Relaxed structures from a DFT study of Co substituting for Al at the Σ5 (310)[001] symmetric tilt grain boundary in CsCl-type NiAl

They can include metastable forms and reference structures, such as a clean host or a free molecule. Learned potentials proposed many of the starting structures, and made any amorphous part.

A slab (Al83CoNi84, net moment 4.1 μB), relaxed in r2SCAN with the first 24 atoms held:
168
Lattice="8.5913 0 0 0 9.056 0 0 0 38.56" pbc="T T F"
Al 1.433 8.987 15.665
Al 4.297 8.987 15.665
Al 7.16 8.987 15.665
Al 1.433 2.622 16.239
Al 4.297 2.622 16.239
Al 7.16 2.622 16.239
Ni 0.001 7.125 16.329
Ni 2.865 7.125 16.329
Ni 5.728 7.125 16.329
Ni 0.001 0.925 17.533
Ni 2.865 0.925 17.533
Ni 5.728 0.925 17.533
Al 1.433 5.325 17.505
Al 4.297 5.325 17.505
Al 7.16 5.325 17.505
Ni 0.001 7.131 18.692
Ni 2.865 7.131 18.692
Ni 5.728 7.131 18.692
Al 1.433 2.632 18.786
Al 4.297 2.632 18.786
Al 7.16 2.632 18.786
Al 1.433 8.985 19.389
Al 4.297 8.985 19.389
Al 7.16 8.985 19.389
Al 4.227 8.825 6.514
Al 7.232 8.824 6.514
Co 1.433 0.005 6.608
Ni 0.023 4.542 6.646
Ni 2.845 4.542 6.645
Ni 5.729 4.565 6.631
Al 1.434 2.65 7.238
Al 4.309 2.714 7.242
Al 7.149 2.715 7.242
Ni 0.025 7.109 7.416
Ni 2.844 7.109 7.417
Ni 5.729 7.163 7.383
Ni 5.729 0.857 8.126
Ni 2.952 0.899 8.207
Ni 8.505 0.9 8.207
Al 1.434 5.348 8.341
Al 4.298 5.382 8.317
Al 7.161 5.382 8.317
Al 1.434 8.114 9.107
Ni 2.879 3.501 9.197
Ni 5.729 3.522 9.207
Ni 8.579 3.501 9.197
Al 4.307 8.07 9.169
Al 7.153 8.07 9.169
Al 1.434 1.71 10.024
Al 4.319 1.702 10.043
Al 7.14 1.702 10.044
Ni 0.009 6.29 10.134
Ni 2.858 6.29 10.134
Ni 5.729 6.283 10.145
Al 1.434 4.436 10.977
Al 4.295 4.444 10.982
Al 7.164 4.444 10.982
Ni 5.729 8.95 11.014
Ni 0.009 8.963 10.966
Ni 2.859 8.963 10.967
Ni 0.002 2.608 11.85
Ni 2.865 2.608 11.85
Ni 5.73 2.608 11.857
Al 1.434 7.188 11.927
Al 4.291 7.18 11.932
Al 7.168 7.18 11.932
Al 1.433 0.805 12.769
Al 4.29 0.805 12.776
Al 7.167 0.805 12.776
Ni 0.006 5.359 12.789
Ni 2.86 5.358 12.789
Ni 5.729 5.356 12.794
Al 1.433 3.543 13.665
Al 4.295 3.545 13.667
Al 7.163 3.545 13.667
Ni 0.005 8.097 13.778
Ni 2.863 8.097 13.778
Ni 5.729 8.096 13.772
Ni 0.003 1.693 14.533
Ni 2.863 1.693 14.533
Ni 5.729 1.694 14.53
Al 1.433 6.259 14.602
Al 4.296 6.26 14.601
Al 7.162 6.26 14.602
Ni 0.002 4.487 15.509
Ni 2.864 4.487 15.509
Ni 5.729 4.489 15.506
Ni 0.002 4.506 19.498
Ni 2.865 4.506 19.499
Ni 5.729 4.506 19.501
Al 1.433 6.27 20.427
Al 4.297 6.27 20.427
Al 7.161 6.271 20.427
Ni 0.001 1.698 20.488
Ni 2.865 1.698 20.488
Ni 5.729 1.698 20.488
Al 1.434 3.563 21.345
Al 4.297 3.563 21.346
Al 7.161 3.563 21.346
Ni 0.002 8.091 21.275
Ni 2.865 8.091 21.275
Ni 5.729 8.091 21.275
Ni 0.002 5.371 22.235
Ni 2.866 5.371 22.235
Ni 5.73 5.371 22.235
Al 1.433 0.814 22.254
Al 4.297 0.814 22.254
Al 7.161 0.814 22.254
Ni 0.003 2.644 23.149
Ni 2.866 2.644 23.149
Ni 5.73 2.644 23.149
Al 1.434 7.18 23.131
Al 4.298 7.18 23.13
Al 7.162 7.18 23.13
Al 1.434 4.463 24.048
Al 4.298 4.463 24.048
Al 7.162 4.463 24.048
Ni 0.003 8.975 24.059
Ni 2.866 8.975 24.059
Ni 5.73 8.975 24.059
Al 1.435 1.743 24.945
Al 4.299 1.743 24.945
Al 7.162 1.743 24.945
Ni 0.003 6.265 24.961
Ni 2.867 6.265 24.961
Ni 5.73 6.265 24.961
Ni 0.003 3.556 25.851
Ni 2.867 3.556 25.851
Ni 5.731 3.556 25.851
Al 1.435 8.072 25.861
Al 4.299 8.072 25.861
Al 7.163 8.072 25.861
Ni 0.003 0.859 26.746
Ni 2.867 0.859 26.746
Ni 5.731 0.859 26.746
Al 1.435 5.347 26.796
Al 4.299 5.347 26.795
Al 7.163 5.347 26.795
Al 1.436 2.677 27.666
Al 4.3 2.677 27.666
Al 7.163 2.677 27.666
Ni 0.004 7.142 27.66
Ni 2.868 7.143 27.66
Ni 5.731 7.143 27.66
Al 1.436 8.982 28.519
Al 4.3 8.982 28.519
Al 7.163 8.982 28.519
Ni 0.004 4.466 28.675
Ni 2.868 4.466 28.675
Ni 5.732 4.466 28.675
Ni 0.004 1.723 29.398
Ni 2.868 1.723 29.398
Ni 5.731 1.723 29.398
Al 1.436 6.288 29.569
Al 4.3 6.288 29.568
Al 7.163 6.288 29.568
Ni 0.004 8.128 30.229
Ni 2.868 8.128 30.229
Ni 5.731 8.128 30.229
Al 1.436 3.506 30.441
Al 4.3 3.506 30.441
Al 7.163 3.506 30.441
Al 1.436 0.706 31.291
Al 4.3 0.706 31.291
Al 7.164 0.706 31.291
Ni 0.004 2.456 32.028
Ni 2.868 2.456 32.028
Ni 5.732 2.456 32.028

A slab (Al83CoNi84, net moment 5.3 μB), relaxed in r2SCAN with the first 24 atoms held:
168
Lattice="8.5913 0 0 0 9.056 0 0 0 38.56" pbc="T T F"
Al 1.433 8.987 15.665
Al 4.297 8.987 15.665
Al 7.16 8.987 15.665
Al 1.433 2.622 16.239
Al 4.297 2.622 16.239
Al 7.16 2.622 16.239
Ni 0.001 7.125 16.329
Ni 2.865 7.125 16.329
Ni 5.728 7.125 16.329
Ni 0.001 0.925 17.533
Ni 2.865 0.925 17.533
Ni 5.728 0.925 17.533
Al 1.433 5.325 17.505
Al 4.297 5.325 17.505
Al 7.16 5.325 17.505
Ni 0.001 7.131 18.692
Ni 2.865 7.131 18.692
Ni 5.728 7.131 18.692
Al 1.433 2.632 18.786
Al 4.297 2.632 18.786
Al 7.16 2.632 18.786
Al 1.433 8.985 19.389
Al 4.297 8.985 19.389
Al 7.16 8.985 19.389
Al 1.434 8.811 6.508
Al 4.29 8.804 6.515
Al 7.17 8.804 6.515
Ni 0.002 4.563 6.669
Ni 2.866 4.564 6.67
Ni 5.729 4.559 6.666
Al 4.299 2.703 7.248
Al 7.16 2.703 7.248
Al 1.434 2.717 7.278
Ni 0.015 7.119 7.408
Ni 2.853 7.119 7.408
Ni 5.73 7.133 7.424
Ni 0.008 0.871 8.135
Ni 2.86 0.871 8.135
Ni 5.73 0.863 8.132
Co 1.434 5.373 8.34
Al 4.291 5.375 8.357
Al 7.169 5.375 8.356
Ni 2.869 3.504 9.196
Ni 5.729 3.503 9.206
Ni 8.59 3.503 9.196
Al 1.434 8.052 9.17
Al 4.294 8.077 9.175
Al 7.166 8.077 9.175
Al 1.435 1.688 10.023
Al 4.294 1.696 10.019
Al 7.166 1.696 10.019
Ni 2.869 6.282 10.16
Ni 5.73 6.286 10.156
Ni 8.589 6.281 10.159
Al 1.434 4.442 10.959
Al 4.299 4.433 10.988
Al 7.16 4.433 10.988
Ni 0.005 8.957 10.996
Ni 2.862 8.956 10.996
Ni 5.73 8.963 10.998
Ni 0.007 2.603 11.844
Ni 2.861 2.603 11.844
Ni 5.73 2.595 11.844
Al 1.433 7.18 11.942
Al 4.294 7.178 11.936
Al 7.165 7.178 11.936
Al 1.433 0.805 12.78
Al 4.294 0.806 12.777
Al 7.164 0.806 12.777
Ni 0.006 5.349 12.792
Ni 2.861 5.349 12.792
Ni 5.729 5.355 12.797
Al 1.434 3.539 13.661
Al 4.298 3.539 13.663
Al 7.161 3.539 13.663
Ni 0 8.097 13.78
Ni 2.867 8.097 13.78
Ni 5.729 8.095 13.774
Ni 0.001 1.694 14.535
Ni 2.865 1.694 14.535
Ni 5.729 1.69 14.531
Al 1.433 6.258 14.605
Al 4.296 6.257 14.603
Al 7.162 6.257 14.604
Ni 0.002 4.484 15.503
Ni 2.864 4.484 15.503
Ni 5.729 4.487 15.504
Ni 0.001 4.506 19.498
Ni 2.866 4.506 19.498
Ni 5.729 4.507 19.499
Al 1.433 6.27 20.427
Al 4.297 6.27 20.427
Al 7.161 6.27 20.427
Ni 0.001 1.698 20.487
Ni 2.865 1.698 20.487
Ni 5.729 1.699 20.488
Al 1.434 3.562 21.345
Al 4.297 3.563 21.346
Al 7.161 3.563 21.346
Ni 0.002 8.09 21.275
Ni 2.865 8.09 21.275
Ni 5.729 8.09 21.275
Ni 0.002 5.371 22.234
Ni 2.866 5.371 22.235
Ni 5.729 5.371 22.235
Al 1.433 0.814 22.254
Al 4.297 0.814 22.254
Al 7.161 0.814 22.254
Ni 0.003 2.644 23.149
Ni 2.866 2.644 23.149
Ni 5.73 2.644 23.149
Al 1.434 7.18 23.13
Al 4.298 7.18 23.13
Al 7.162 7.18 23.13
Al 1.434 4.463 24.048
Al 4.298 4.463 24.048
Al 7.162 4.463 24.048
Ni 0.003 8.975 24.059
Ni 2.866 8.975 24.059
Ni 5.73 8.974 24.059
Al 1.435 1.742 24.945
Al 4.299 1.742 24.945
Al 7.162 1.742 24.945
Ni 0.003 6.264 24.961
Ni 2.866 6.264 24.961
Ni 5.73 6.264 24.961
Ni 0.003 3.556 25.851
Ni 2.867 3.556 25.851
Ni 5.731 3.556 25.85
Al 1.435 8.072 25.861
Al 4.299 8.072 25.861
Al 7.163 8.072 25.861
Ni 0.003 0.859 26.746
Ni 2.867 0.859 26.746
Ni 5.731 0.859 26.746
Al 1.435 5.347 26.795
Al 4.299 5.347 26.795
Al 7.163 5.347 26.795
Al 1.436 2.676 27.666
Al 4.3 2.676 27.666
Al 7.163 2.676 27.666
Ni 0.004 7.143 27.66
Ni 2.868 7.143 27.66
Ni 5.731 7.142 27.66
Al 1.436 8.982 28.519
Al 4.3 8.982 28.519
Al 7.163 8.982 28.519
Ni 0.004 4.466 28.675
Ni 2.868 4.466 28.675
Ni 5.732 4.466 28.675
Ni 0.004 1.723 29.398
Ni 2.868 1.723 29.398
Ni 5.731 1.723 29.398
Al 1.436 6.288 29.568
Al 4.3 6.288 29.568
Al 7.163 6.288 29.568
Ni 0.004 8.128 30.229
Ni 2.868 8.128 30.229
Ni 5.731 8.128 30.229
Al 1.436 3.506 30.441
Al 4.3 3.506 30.441
Al 7.163 3.506 30.441
Al 1.436 0.706 31.291
Al 4.3 0.706 31.291
Al 7.164 0.706 31.291
Ni 0.004 2.456 32.028
Ni 2.868 2.456 32.028
Ni 5.732 2.456 32.028

A slab (Al83CoNi84, net moment 4 μB), relaxed in r2SCAN with the first 24 atoms held:
168
Lattice="8.5913 0 0 0 9.056 0 0 0 38.56" pbc="T T F"
Al 1.433 8.987 15.665
Al 4.297 8.987 15.665
Al 7.16 8.987 15.665
Al 1.433 2.622 16.239
Al 4.297 2.622 16.239
Al 7.16 2.622 16.239
Ni 0.001 7.125 16.329
Ni 2.865 7.125 16.329
Ni 5.728 7.125 16.329
Ni 0.001 0.925 17.533
Ni 2.865 0.925 17.533
Ni 5.728 0.925 17.533
Al 1.433 5.325 17.505
Al 4.297 5.325 17.505
Al 7.16 5.325 17.505
Ni 0.001 7.131 18.692
Ni 2.865 7.131 18.692
Ni 5.728 7.131 18.692
Al 1.433 2.632 18.786
Al 4.297 2.632 18.786
Al 7.16 2.632 18.786
Al 1.433 8.985 19.389
Al 4.297 8.985 19.389
Al 7.16 8.985 19.389
Al 1.434 8.825 6.5
Al 4.298 8.825 6.5
Al 7.162 8.825 6.5
Ni 0.001 4.574 6.643
Ni 2.865 4.574 6.643
Ni 5.729 4.574 6.643
Al 1.434 2.724 7.248
Al 4.298 2.724 7.248
Al 7.161 2.724 7.248
Ni 0.002 7.135 7.399
Ni 2.866 7.135 7.399
Ni 5.73 7.135 7.399
Ni 0.002 0.877 8.125
Ni 2.866 0.877 8.125
Ni 5.73 0.877 8.125
Al 1.434 5.374 8.339
Al 4.298 5.374 8.339
Al 7.161 5.374 8.339
Ni 0.002 3.506 9.208
Ni 2.866 3.506 9.209
Ni 5.73 3.506 9.209
Al 1.434 8.079 9.167
Al 4.298 8.079 9.167
Al 7.162 8.079 9.167
Al 1.434 1.692 10.019
Al 4.298 1.692 10.019
Al 7.162 1.692 10.019
Ni 0.002 6.283 10.15
Ni 2.865 6.283 10.15
Ni 5.729 6.283 10.15
Al 1.434 4.436 10.986
Al 4.298 4.436 10.986
Al 7.161 4.436 10.986
Ni 0.002 8.957 10.995
Ni 2.865 8.957 10.995
Ni 5.729 8.957 10.995
Ni 0.002 2.598 11.845
Ni 2.866 2.598 11.845
Ni 5.73 2.598 11.845
Al 1.434 7.179 11.937
Al 4.297 7.179 11.937
Al 7.161 7.179 11.937
Al 1.433 0.805 12.777
Al 4.297 0.804 12.777
Al 7.161 0.804 12.777
Ni 0.002 5.354 12.795
Ni 2.865 5.354 12.795
Ni 5.729 5.354 12.795
Al 1.434 3.539 13.663
Al 4.297 3.539 13.663
Al 7.161 3.539 13.663
Ni 0.002 8.096 13.777
Ni 2.866 8.096 13.777
Ni 5.729 8.096 13.777
Ni 0.001 1.692 14.533
Ni 2.865 1.692 14.533
Ni 5.729 1.693 14.532
Al 1.433 6.258 14.605
Al 4.297 6.258 14.604
Al 7.161 6.258 14.605
Ni 0.002 4.485 15.504
Ni 2.865 4.485 15.504
Ni 5.729 4.486 15.504
Ni 0.002 4.506 19.499
Ni 2.865 4.506 19.499
Ni 5.729 4.506 19.501
Al 1.433 6.271 20.425
Al 4.297 6.27 20.426
Al 7.161 6.27 20.426
Ni 0.001 1.697 20.488
Ni 2.865 1.697 20.489
Ni 5.729 1.697 20.491
Al 1.433 3.561 21.346
Al 4.298 3.561 21.346
Al 7.16 3.561 21.346
Ni 0.001 8.091 21.274
Ni 2.866 8.091 21.274
Ni 5.729 8.092 21.274
Ni 0.003 5.371 22.23
Ni 2.865 5.371 22.23
Ni 5.729 5.374 22.231
Al 1.433 0.814 22.257
Al 4.297 0.813 22.258
Al 7.161 0.813 22.258
Al 1.434 7.182 23.128
Al 4.296 7.182 23.129
Al 7.163 7.182 23.129
Ni 0.002 2.645 23.153
Ni 2.866 2.645 23.153
Ni 5.73 2.639 23.152
Al 1.434 4.465 24.047
Al 4.298 4.466 24.043
Al 7.161 4.466 24.042
Ni 0.003 8.972 24.063
Ni 2.865 8.972 24.063
Ni 5.73 8.971 24.069
Al 1.434 1.743 24.95
Al 4.294 1.737 24.95
Al 7.166 1.737 24.95
Ni 0.007 6.267 24.957
Ni 2.861 6.268 24.958
Ni 5.73 6.272 24.952
Ni 0.001 3.564 25.847
Ni 2.868 3.563 25.846
Ni 5.73 3.551 25.832
Al 1.434 8.071 25.867
Al 4.293 8.068 25.874
Al 7.168 8.068 25.874
Ni 0.011 0.854 26.759
Ni 2.859 0.853 26.759
Ni 5.73 0.854 26.754
Al 1.435 5.352 26.801
Al 4.31 5.356 26.777
Al 7.151 5.356 26.776
Al 1.435 2.686 27.66
Al 4.304 2.674 27.655
Al 7.158 2.674 27.656
Ni 0.006 7.137 27.679
Ni 2.864 7.139 27.678
Ni 5.731 7.148 27.678
Al 1.435 8.966 28.541
Al 4.291 8.989 28.531
Al 7.17 8.989 28.531
Ni 2.91 4.465 28.616
Ni 8.551 4.465 28.615
Ni 5.731 4.475 28.66
Ni 5.731 1.726 29.401
Ni 0.016 1.751 29.395
Ni 2.854 1.751 29.395
Co 1.436 6.231 29.544
Al 4.283 6.28 29.57
Al 7.178 6.279 29.571
Ni 0.003 8.111 30.24
Ni 2.866 8.111 30.239
Ni 5.731 8.132 30.232
Al 4.298 3.519 30.422
Al 7.163 3.518 30.422
Al 1.435 3.642 30.413
Al 1.435 0.711 31.271
Al 4.282 0.719 31.281
Al 7.179 0.719 31.282
Ni 0.045 2.49 31.984
Ni 2.825 2.49 31.984
Ni 5.73 2.465 32.004

A slab (Al83CoNi84, net moment 3.9 μB), relaxed in r2SCAN with the first 24 atoms held:
168
Lattice="8.5913 0 0 0 9.056 0 0 0 38.56" pbc="T T F"
Al 1.433 8.987 15.665
Al 4.297 8.987 15.665
Al 7.16 8.987 15.665
Al 1.433 2.622 16.239
Al 4.297 2.622 16.239
Al 7.16 2.622 16.239
Ni 0.001 7.125 16.329
Ni 2.865 7.125 16.329
Ni 5.728 7.125 16.329
Ni 0.001 0.925 17.533
Ni 2.865 0.925 17.533
Ni 5.728 0.925 17.533
Al 1.433 5.325 17.505
Al 4.297 5.325 17.505
Al 7.16 5.325 17.505
Ni 0.001 7.131 18.692
Ni 2.865 7.131 18.692
Ni 5.728 7.131 18.692
Al 1.433 2.632 18.786
Al 4.297 2.632 18.786
Al 7.16 2.632 18.786
Al 1.433 8.985 19.389
Al 4.297 8.985 19.389
Al 7.16 8.985 19.389
Al 1.434 8.825 6.5
Al 4.298 8.825 6.5
Al 7.162 8.825 6.5
Ni 0.001 4.574 6.643
Ni 2.865 4.574 6.643
Ni 5.729 4.574 6.643
Al 1.434 2.725 7.249
Al 4.298 2.725 7.249
Al 7.161 2.725 7.249
Ni 0.002 7.135 7.399
Ni 2.866 7.135 7.399
Ni 5.73 7.136 7.399
Ni 0.002 0.877 8.125
Ni 2.866 0.877 8.125
Ni 5.73 0.877 8.125
Al 1.434 5.374 8.339
Al 4.298 5.374 8.339
Al 7.161 5.374 8.339
Ni 0.002 3.506 9.209
Ni 2.866 3.506 9.209
Ni 5.73 3.506 9.209
Al 1.434 8.079 9.167
Al 4.298 8.079 9.167
Al 7.162 8.079 9.167
Al 1.434 1.692 10.019
Al 4.298 1.692 10.019
Al 7.162 1.692 10.019
Ni 0.002 6.283 10.15
Ni 2.865 6.283 10.15
Ni 5.729 6.283 10.15
Al 1.434 4.436 10.986
Al 4.298 4.436 10.986
Al 7.161 4.436 10.986
Ni 0.002 8.957 10.995
Ni 2.866 8.957 10.995
Ni 5.729 8.957 10.995
Ni 0.002 2.599 11.845
Ni 2.866 2.599 11.845
Ni 5.73 2.598 11.845
Al 1.433 7.179 11.937
Al 4.297 7.179 11.937
Al 7.161 7.179 11.937
Al 1.433 0.805 12.777
Al 4.297 0.805 12.777
Al 7.161 0.805 12.777
Ni 0.002 5.354 12.795
Ni 2.865 5.354 12.795
Ni 5.729 5.354 12.795
Al 1.434 3.539 13.664
Al 4.297 3.539 13.663
Al 7.161 3.539 13.663
Ni 0.002 8.096 13.777
Ni 2.866 8.096 13.777
Ni 5.729 8.096 13.777
Ni 0.001 1.693 14.533
Ni 2.865 1.693 14.533
Ni 5.729 1.693 14.532
Al 1.433 6.258 14.605
Al 4.297 6.258 14.604
Al 7.161 6.258 14.605
Ni 0.001 4.486 15.505
Ni 2.865 4.486 15.505
Ni 5.729 4.486 15.504
Ni 0.002 4.506 19.5
Ni 2.865 4.506 19.5
Ni 5.729 4.506 19.5
Al 1.433 6.27 20.427
Al 4.297 6.27 20.427
Al 7.161 6.27 20.427
Ni 0 1.698 20.487
Ni 2.866 1.698 20.487
Ni 5.729 1.699 20.489
Al 1.434 3.561 21.346
Al 4.297 3.562 21.346
Al 7.161 3.562 21.346
Ni 0.001 8.091 21.274
Ni 2.865 8.091 21.274
Ni 5.729 8.091 21.274
Ni 0.003 5.37 22.235
Ni 2.865 5.37 22.235
Ni 5.73 5.37 22.235
Al 1.434 0.814 22.252
Al 4.298 0.813 22.254
Al 7.161 0.813 22.254
Ni 0.002 2.641 23.149
Ni 2.866 2.641 23.15
Al 1.434 7.18 23.127
Al 4.298 7.18 23.128
Al 7.161 7.18 23.128
Ni 5.73 2.643 23.151
Al 1.434 4.459 24.048
Al 4.297 4.461 24.048
Al 7.163 4.461 24.048
Ni 0.004 8.973 24.056
Ni 2.865 8.973 24.056
Ni 5.73 8.974 24.059
Al 1.435 1.739 24.947
Al 4.298 1.74 24.947
Al 7.163 1.74 24.947
Ni 0.004 6.265 24.954
Ni 2.865 6.265 24.954
Ni 5.731 6.263 24.955
Ni 5.731 3.557 25.849
Ni 0.006 3.552 25.854
Ni 2.864 3.552 25.853
Al 1.435 8.072 25.863
Al 4.298 8.07 25.858
Al 7.163 8.07 25.858
Ni 5.731 0.855 26.745
Ni 0.006 0.854 26.751
Ni 2.865 0.854 26.751
Al 1.435 5.348 26.792
Al 4.294 5.348 26.788
Al 7.168 5.348 26.789
Al 1.436 2.668 27.675
Al 4.302 2.675 27.664
Al 7.161 2.674 27.664
Ni 0.006 7.145 27.657
Ni 2.865 7.145 27.657
Ni 5.731 7.138 27.657
Al 1.436 8.995 28.541
Al 4.302 8.976 28.515
Al 7.16 8.976 28.515
Ni 0.009 4.465 28.673
Ni 2.862 4.465 28.673
Ni 5.731 4.477 28.658
Ni 2.905 1.729 29.414
Ni 5.731 1.72 29.404
Ni 8.558 1.729 29.415
Al 1.436 6.285 29.56
Al 4.294 6.289 29.56
Al 7.169 6.289 29.56
Ni 0.003 8.125 30.231
Ni 2.868 8.125 30.231
Ni 5.731 8.117 30.225
Al 1.436 3.487 30.437
Al 4.318 3.528 30.431
Al 7.144 3.527 30.431
Co 1.436 0.801 31.157
Al 4.293 0.676 31.294
Al 7.17 0.677 31.294
Ni 5.731 2.436 32.019
Ni 2.927 2.461 31.997
Ni 8.536 2.461 31.997

A slab (Al83CoNi84, net moment 4.6 μB), relaxed in r2SCAN with the first 24 atoms held:
168
Lattice="8.5913 0 0 0 9.056 0 0 0 38.56" pbc="T T F"
Al 1.433 8.987 15.665
Al 4.297 8.987 15.665
Al 7.16 8.987 15.665
Al 1.433 2.622 16.239
Al 4.297 2.622 16.239
Al 7.16 2.622 16.239
Ni 0.001 7.125 16.329
Ni 2.865 7.125 16.329
Ni 5.728 7.125 16.329
Ni 0.001 0.925 17.533
Ni 2.865 0.925 17.533
Ni 5.728 0.925 17.533
Al 1.433 5.325 17.505
Al 4.297 5.325 17.505
Al 7.16 5.325 17.505
Ni 0.001 7.131 18.692
Ni 2.865 7.131 18.692
Ni 5.728 7.131 18.692
Al 1.433 2.632 18.786
Al 4.297 2.632 18.786
Al 7.16 2.632 18.786
Al 1.433 8.985 19.389
Al 4.297 8.985 19.389
Al 7.16 8.985 19.389
Al 4.302 8.83 6.504
Al 7.158 8.83 6.504
Al 1.434 8.932 6.545
Ni 2.875 4.555 6.669
Ni 5.73 4.551 6.652
Ni 8.583 4.555 6.669
Co 1.434 2.667 7.28
Al 4.281 2.701 7.252
Al 7.179 2.7 7.253
Ni 5.73 7.134 7.399
Ni 0.016 7.157 7.395
Ni 2.853 7.157 7.394
Ni 5.73 0.875 8.143
Ni 2.92 0.859 8.179
Ni 8.539 0.858 8.18
Al 1.434 5.371 8.331
Al 4.297 5.387 8.334
Al 7.163 5.387 8.335
Ni 0 3.506 9.179
Ni 2.869 3.507 9.179
Ni 5.73 3.51 9.194
Al 1.435 8.078 9.172
Al 4.301 8.075 9.173
Al 7.159 8.075 9.174
Al 1.435 1.697 10.003
Al 4.308 1.7 10.037
Al 7.152 1.7 10.037
Ni 0.006 6.28 10.15
Ni 2.862 6.28 10.15
Ni 5.729 6.284 10.153
Al 1.434 4.434 10.977
Al 4.293 4.431 10.975
Al 7.166 4.431 10.975
Ni 0.003 8.963 10.994
Ni 2.865 8.963 10.995
Ni 5.73 8.951 11.014
Ni 0.009 2.601 11.84
Ni 2.859 2.601 11.84
Ni 5.73 2.605 11.852
Al 1.434 7.181 11.937
Al 4.293 7.177 11.938
Al 7.166 7.177 11.938
Al 1.433 0.807 12.776
Al 4.295 0.808 12.781
Al 7.164 0.808 12.781
Ni 0.003 5.351 12.792
Ni 2.864 5.351 12.792
Ni 5.729 5.35 12.789
Al 1.434 3.539 13.663
Al 4.295 3.54 13.662
Al 7.164 3.54 13.662
Ni 0.003 8.098 13.779
Ni 2.864 8.097 13.779
Ni 5.73 8.095 13.775
Ni 0.003 1.692 14.538
Ni 2.863 1.692 14.537
Ni 5.729 1.694 14.534
Al 1.433 6.257 14.603
Al 4.297 6.257 14.602
Al 7.161 6.257 14.603
Ni 0 4.485 15.504
Ni 2.866 4.485 15.504
Ni 5.729 4.486 15.503
Ni 0.002 4.506 19.499
Ni 2.865 4.506 19.499
Ni 5.729 4.507 19.499
Al 1.433 6.27 20.427
Al 4.297 6.27 20.427
Al 7.161 6.27 20.427
Ni 0.001 1.699 20.487
Ni 2.865 1.699 20.488
Ni 5.729 1.698 20.488
Al 1.433 3.562 21.345
Al 4.297 3.563 21.346
Al 7.161 3.563 21.345
Ni 0.002 8.091 21.275
Ni 2.865 8.091 21.275
Ni 5.729 8.09 21.275
Ni 0.002 5.371 22.235
Ni 2.865 5.371 22.235
Ni 5.729 5.371 22.235
Al 1.433 0.814 22.254
Al 4.297 0.814 22.254
Al 7.161 0.814 22.254
Ni 0.003 2.644 23.149
Ni 2.866 2.644 23.149
Ni 5.73 2.644 23.149
Al 1.434 7.18 23.131
Al 4.298 7.18 23.13
Al 7.162 7.18 23.13
Al 1.434 4.463 24.048
Al 4.298 4.463 24.048
Al 7.162 4.463 24.048
Ni 0.003 8.975 24.059
Ni 2.866 8.975 24.059
Ni 5.73 8.975 24.059
Al 1.435 1.743 24.945
Al 4.299 1.743 24.945
Al 7.162 1.743 24.945
Ni 0.003 6.265 24.961
Ni 2.867 6.265 24.961
Ni 5.73 6.265 24.961
Ni 0.003 3.556 25.851
Ni 2.867 3.556 25.851
Ni 5.731 3.556 25.85
Al 1.435 8.072 25.861
Al 4.299 8.072 25.861
Al 7.163 8.072 25.861
Ni 0.003 0.859 26.746
Ni 2.867 0.859 26.746
Ni 5.731 0.859 26.746
Al 1.435 5.347 26.795
Al 4.299 5.347 26.795
Al 7.163 5.347 26.795
Al 1.436 2.677 27.666
Al 4.3 2.677 27.666
Al 7.163 2.677 27.666
Ni 0.004 7.143 27.66
Ni 2.868 7.143 27.66
Ni 5.731 7.143 27.66
Al 1.436 8.982 28.519
Al 4.3 8.982 28.519
Al 7.163 8.982 28.519
Ni 0.004 4.466 28.675
Ni 2.868 4.466 28.675
Ni 5.731 4.466 28.675
Ni 0.004 1.724 29.398
Ni 2.868 1.724 29.398
Ni 5.731 1.724 29.398
Al 1.436 6.288 29.568
Al 4.3 6.288 29.568
Al 7.163 6.288 29.569
Ni 0.004 8.128 30.229
Ni 2.868 8.128 30.229
Ni 5.731 8.128 30.229
Al 1.436 3.506 30.441
Al 4.3 3.506 30.441
Al 7.163 3.506 30.441
Al 1.436 0.706 31.291
Al 4.3 0.706 31.291
Al 7.164 0.706 31.291
Ni 0.004 2.456 32.028
Ni 2.868 2.456 32.028
Ni 5.732 2.456 32.028
